Relaxed surfaces of BeSiNi (Pnma)

Miller indices refer to the conventional cell with roughly a = 4.8 Å, b = 3.6 Å, c = 7.1 Å. A slab's termination, or an adsorbate's site, needn't be the most stable one. Unless it was free, the lattice is the bulk crystal's, which may come from another functional.

A (100) slab (12 Be, 12 Ni and 12 Si atoms), relaxed in PBEsol:
36
Lattice="3.701 0 0 0 7.2999 0 0 0 26.8481" pbc="T T F"
Be 0.925 2.263 7.3
Si 0.925 7.084 7.469
Si 2.776 3.468 7.781
Ni 0.925 4.764 7.757
Ni 2.776 1.146 7.982
Be 2.776 5.958 8.279
Be 0.925 1.328 9.358
Si 0.925 3.871 9.8
Ni 0.925 6.177 9.929
Si 2.776 0.209 10.196
Ni 2.776 2.535 10.176
Be 2.776 5.029 10.742
Be 0.925 2.265 11.551
Si 0.925 7.057 12.06
Ni 0.925 4.777 12.186
Ni 2.776 1.118 12.41
Si 2.776 3.405 12.494
Be 2.776 5.919 13.051
Be 0.925 1.381 13.798
Si 0.925 3.895 14.354
Ni 0.925 6.182 14.438
Ni 2.776 2.523 14.662
Si 2.776 0.243 14.788
Be 2.776 5.035 15.298
Be 0.925 2.271 16.106
Ni 0.925 4.765 16.672
Si 0.925 7.091 16.652
Ni 2.776 1.123 16.919
Si 2.776 3.428 17.048
Be 2.776 5.972 17.49
Be 0.925 1.342 18.569
Ni 0.925 6.154 18.866
Ni 2.776 2.536 19.091
Si 0.925 3.832 19.067
Si 2.776 0.216 19.379
Be 2.776 5.037 19.548

A (210) slab (24 Be, 24 Ni and 24 Si atoms), relaxed in PBEsol:
72
Lattice="7.2999 0 0 0 8.6751 0 0 0 24.4038" pbc="T T F"
Si 3.989 0.873 7.051
Si 6.961 5.211 7.051
Ni 6.25 0.961 7.243
Be 5.185 2.953 7.232
Ni 4.7 5.298 7.243
Be 5.765 7.291 7.232
Si 0.328 2.775 7.415
Si 3.322 7.112 7.415
Be 1.449 0.591 7.458
Be 2.201 4.928 7.458
Ni 2.565 2.588 7.74
Ni 1.085 6.926 7.74
Si 3.872 4.009 8.928
Si 7.078 8.346 8.928
Ni 6.206 4.042 9.011
Ni 4.744 8.38 9.011
Be 5.954 1.763 9.197
Be 4.995 6.101 9.197
Be 1.372 3.71 9.382
Be 2.278 8.048 9.382
Si 3.403 1.495 9.558
Si 0.247 5.833 9.558
Ni 1.127 1.413 9.707
Ni 2.523 5.751 9.707
Ni 4.774 2.902 10.848
Ni 6.176 7.239 10.848
Si 7.074 2.842 10.933
Si 3.876 7.179 10.933
Be 5.004 0.605 11.104
Be 5.946 4.942 11.104
Be 2.293 2.558 11.384
Be 1.357 6.896 11.384
Si 0.228 0.315 11.509
Si 3.422 4.653 11.509
Ni 2.518 0.244 11.617
Ni 1.132 4.582 11.617
Ni 6.168 1.734 12.786
Ni 4.782 6.072 12.786
Si 3.878 1.663 12.895
Si 7.072 6.001 12.895
Be 5.007 3.757 13.02
Be 5.943 8.095 13.02
Be 1.354 1.374 13.299
Be 2.296 5.711 13.299
Si 0.226 3.474 13.47
Si 3.424 7.811 13.47
Ni 2.526 3.414 13.555
Ni 1.124 7.751 13.555
Ni 4.777 0.565 14.697
Ni 6.173 4.903 14.697
Si 7.053 0.483 14.846
Si 3.897 4.82 14.846
Be 5.928 2.605 15.022
Be 5.022 6.943 15.022
Be 2.304 0.215 15.207
Be 1.345 4.552 15.207
Ni 1.094 2.273 15.393
Ni 2.556 6.611 15.393
Si 3.428 2.307 15.476
Si 0.222 6.645 15.476
Ni 4.735 3.728 16.663
Ni 6.215 8.065 16.663
Be 5.099 1.387 16.946
Be 5.851 5.725 16.946
Si 6.972 3.541 16.989
Si 3.978 7.879 16.989
Ni 2.6 1.018 17.16
Be 2.115 3.362 17.172
Ni 1.05 5.355 17.16
Be 1.535 7.7 17.172
Si 0.339 1.105 17.353
Si 3.311 5.443 17.353
